Relaxed structures from a DFT study of an N dangling bond (backed by two Si) near the interface of Si3N4 on the polar faces of Al0.25Ga0.75N

They can include metastable forms and reference structures, such as a clean host or a free molecule. Learned potentials proposed many of the starting structures, and made any amorphous part.

A reaction's end (Al20Ga55H20N146Si50, net moment 1 μB), relaxed in HSE06:
291
Lattice="11.4786 0 0 -0.4415 11.4701 0 -0.3003 -0.2072 23.7841" pbc="T T T"
H 7.304 10.308 0.017
N 10.199 1.205 0.469
N 0.04 6.636 0.536
N 9.176 4.412 0.677
N 6.992 1.982 0.799
N 3.832 2.717 0.826
N 0.753 3.525 0.831
N 6.091 5.03 0.767
N 2.123 8.902 0.844
N 10.563 9.683 0.827
N 4.303 11.079 0.761
N 8.306 7.374 0.921
N 5.244 8.044 0.915
N 1.636 0.418 0.956
N 3.101 5.809 0.964
N 7.472 10.421 1.004
Ga 8.745 2.5 1.239
Ga 10.14 7.86 1.334
Al 9.252 10.973 1.316
Ga 6.538 0.275 1.415
Ga 3.363 0.896 1.429
Al 0.406 1.681 1.351
Ga 5.687 3.193 1.393
Ga 10.954 4.874 1.392
Ga 7.835 5.574 1.443
Ga 1.788 7.053 1.374
Al 0.839 10.191 1.422
Ga 2.58 4.096 1.455
Al 4.765 6.27 1.454
Ga 6.988 8.632 1.545
Ga 3.901 9.333 1.491
N 9.228 10.937 3.234
N 0.358 1.757 3.27
N 8.793 2.515 3.25
N 10.965 4.846 3.306
N 10.102 7.84 3.295
N 0.861 10.075 3.329
N 6.527 0.203 3.366
N 3.494 0.954 3.379
N 5.661 3.321 3.354
N 2.575 4.053 3.403
N 7.826 5.546 3.367
N 4.827 6.328 3.375
N 1.733 7.112 3.372
N 3.898 9.321 3.418
N 6.949 8.612 3.452
Ga 1.687 0.447 3.912
Ga 10.098 1.242 3.939
Ga 6.998 2.012 3.922
Ga 9.204 4.285 3.949
Al 3.042 5.828 3.918
Ga 10.547 9.647 3.93
Ga 3.904 2.754 3.986
Ga 0.804 3.52 3.962
Al 6.089 5.054 3.974
Ga -0.033 6.606 3.992
Ga 8.331 7.34 3.978
Al 5.215 8.078 4.013
Al 2.139 8.853 3.996
Ga 7.453 10.434 3.967
Ga 4.345 11.143 4.032
N 2.999 5.838 5.847
N 1.694 0.457 5.889
N 10.097 1.224 5.892
N 6.988 1.954 5.898
N 3.895 2.746 5.929
N 0.775 3.54 5.919
N 9.252 4.296 5.9
N 6.107 5.038 5.86
N -0.031 6.554 5.942
N 8.335 7.356 5.914
N 5.192 8.124 5.893
N 2.164 8.848 5.899
N 10.536 9.647 5.881
N 7.422 10.451 5.92
N 4.368 11.126 5.984
Al 6.548 0.209 6.529
Ga 8.761 2.494 6.51
Ga 5.668 3.253 6.531
Ga 2.569 4.047 6.521
Al 10.983 4.797 6.522
Ga 7.873 5.553 6.497
Ga 4.773 6.315 6.515
Al 1.723 7.088 6.49
Ga 10.113 7.869 6.532
Ga 6.975 8.64 6.503
Al 3.895 9.36 6.522
Ga 0.832 10.143 6.545
Ga 9.211 10.913 6.54
Ga 3.453 0.96 6.562
Ga 0.385 1.734 6.554
N 6.537 0.209 8.435
N 10.991 4.783 8.419
N 7.826 5.546 8.433
N 1.727 7.085 8.382
N 6.945 8.618 8.448
N 3.923 9.321 8.413
N 3.423 0.994 8.526
N 0.417 1.694 8.527
N 8.757 2.495 8.453
N 5.63 3.277 8.492
N 2.611 4 8.483
N 4.825 6.306 8.476
N 10.105 7.903 8.474
N 0.846 10.184 8.519
N 9.211 10.908 8.492
Ga 9.198 4.303 9.027
Ga -0.039 6.595 9.024
Ga 8.313 7.352 9.014
Al 5.222 8.08 9.028
Ga 10.087 1.229 9.106
Ga 6.981 1.992 9.089
Al 3.897 2.75 9.104
Ga 0.843 3.509 9.13
Al 6.105 5.025 9.052
Ga 3.021 5.805 9.095
Ga 2.154 8.849 9.106
Ga 7.427 10.401 9.082
Ga 4.31 11.126 9.062
Al 1.717 0.446 9.165
Ga 10.559 9.686 9.187
N 6.126 4.99 10.949
N -0.02 6.632 10.948
N 8.341 7.371 10.923
N 5.209 8.071 10.917
N 10.066 1.287 11.049
N 3.901 2.755 11.007
N 9.194 4.305 10.951
N 2.962 5.826 11.047
N 7.431 10.4 11.045
N 4.265 11.036 11.004
N 1.685 0.443 11.09
N 7.037 1.972 11.062
N 0.818 3.489 11.129
N 2.177 8.794 11.074
N 10.556 9.745 11.205
Ga 10.965 4.857 11.527
Ga 6.467 0.156 11.586
Al 0.35 1.701 11.645
Al 8.786 2.571 11.576
Ga 5.669 3.218 11.629
Ga 7.861 5.611 11.581
Ga 4.78 6.259 11.563
Ga 10.095 7.891 11.601
Ga 6.981 8.585 11.562
Al 3.925 9.252 11.598
Ga 3.474 0.953 11.704
Al 1.666 7.061 11.676
Ga 2.601 4.041 11.792
Ga 9.132 11.018 11.752
Ga 0.94 10.105 11.86
H 0.227 1.515 13.223
H 3.708 1.107 13.288
N 6.108 0.011 13.42
N 8.94 2.939 13.383
N 6.971 8.264 13.449
N 10.788 5.194 13.454
N 8.071 5.761 13.496
N 4.997 6.087 13.466
N 1.388 7.139 13.55
N 9.984 7.806 13.493
N 4.052 8.675 13.551
N 5.566 3.122 13.749
N 2.951 4.232 13.686
N 9.031 -0.005 13.803
N 1.562 9.815 13.803
H -0.029 4.529 13.879
Si 9.146 4.558 13.931
H 4.259 9.607 13.943
H 6.535 3.381 13.966
Si 8.389 7.403 14.007
Si 5.482 7.602 14.043
Si -0.223 6.833 14.115
Si 4.547 4.637 14.232
H 0.44 2.657 14.31
Si 2.377 8.336 14.311
Si 5.632 1.339 14.448
H 9.33 10.977 14.36
Si 6.968 11.181 14.483
Si 8.851 1.717 14.564
N 0.535 3.397 15.015
N 7.273 1.377 15.148
Si 2.144 3.917 15.15
Si 0.883 10.592 15.094
N 1.53 0.794 15.341
N 10.669 10.655 15.531
N 9.19 4.315 15.599
N 8.46 7.854 15.712
N 4.668 0.478 15.755
N 10.104 1.838 15.764
N 3.297 2.74 15.785
N 5.685 7.652 15.753
N 6.591 10.177 15.785
N -0.393 6.792 15.867
Si 10.602 3.462 16.035
N 4.684 4.805 15.959
N 2.807 8.052 16.002
Si -0.084 0.815 16.132
Si 3.021 1.126 16.125
H 9.023 5.108 16.202
N 1.937 5.265 16.265
Si 7.032 8.588 16.29
Si 9.804 7.594 16.749
Si 4.371 7.943 16.743
N 1.286 10.03 16.73
Si 5.279 10.875 16.774
H 6.419 2.09 16.927
Si 4.5 3.333 16.897
Si 0.479 5.761 17.014
Si 3.437 5.41 17.062
Si -0.358 10.216 17.154
Si 2.508 9.177 17.437
N 4.242 9.591 17.366
N 11.056 4.227 17.471
N 5.691 2.367 17.588
N 2.641 1.467 17.731
H 6.809 6.062 17.7
N -0.148 0.329 17.848
N 10.306 8.926 17.787
N 9.399 6.447 17.947
N 4.057 6.721 17.948
N 6.852 0.13 18.025
N 7.08 8.775 18.004
N 3.495 4.056 18.103
N 0.599 6.758 18.444
H 8.743 2.158 18.532
Si 7.93 6.006 18.654
Si 7.374 10.369 18.726
Si 2.663 2.757 18.811
Si 10.061 3.905 18.914
Si 5.917 1.289 19.008
N 9.652 2.223 18.979
N 8.355 4.444 19.203
Si 10.564 6.532 19.233
N 2.108 8.86 19.169
Si 10.373 0.697 19.263
N 8.98 10.685 19.348
Si 10.11 9.313 19.484
Si 6.5 8.137 19.569
Si 4.27 6.292 19.67
N 4.987 -0.042 19.802
N 1.287 3.059 19.827
Si 1.6 7.285 19.787
N 10.926 4.999 19.938
N 3.8 2.32 19.995
N 5.426 4.923 20.036
N 2.561 5.886 20.133
N 7.496 6.875 20.104
N 4.892 7.941 20.116
N 6.395 2.499 20.224
N 9.893 7.794 20.173
N 6.641 9.767 20.165
N 2.144 0.35 20.305
Si 7.103 4.069 20.297
N -0.021 9.907 20.427
Si 1.718 10.094 20.387
Si 1.121 4.681 20.472
Si 3.77 0.749 20.641
Si 4.893 3.383 20.614
Si 4.782 9.758 20.642
Si 1.13 1.616 20.887
H -0.379 10.719 20.944
N 10.994 0.945 20.991
Si 8.689 7.389 21.322
N 0.692 7.378 21.402
H 0.15 8.24 21.354
N 3.135 9.915 21.494
Si 7.258 10.104 21.764
N 8.374 0.286 22.014
N 7.348 4.332 22.036
N 0.771 4.841 22.186
N 9.542 6.042 22.216
N 8.194 8.755 22.179
N 5.526 10.16 22.245
H 7.571 0.838 22.331
N 4.061 0.949 22.323
N 4.51 3.654 22.271
Si 9.815 1.262 22.368
N 1.666 2.304 22.385
N 10.109 3.042 22.379
H 5.47 6.149 22.401
Si -0.171 6.25 22.494
Si 8.958 4.413 22.688
Si 5.765 4.758 22.795
Si 4.046 10.838 22.793
Si 3.419 2.421 22.887
Si 0.369 3.355 22.89
H 1.888 8.682 23.608
H 10.215 9.458 23.589
H 7.952 7.328 23.696
H 4.975 7.885 23.68
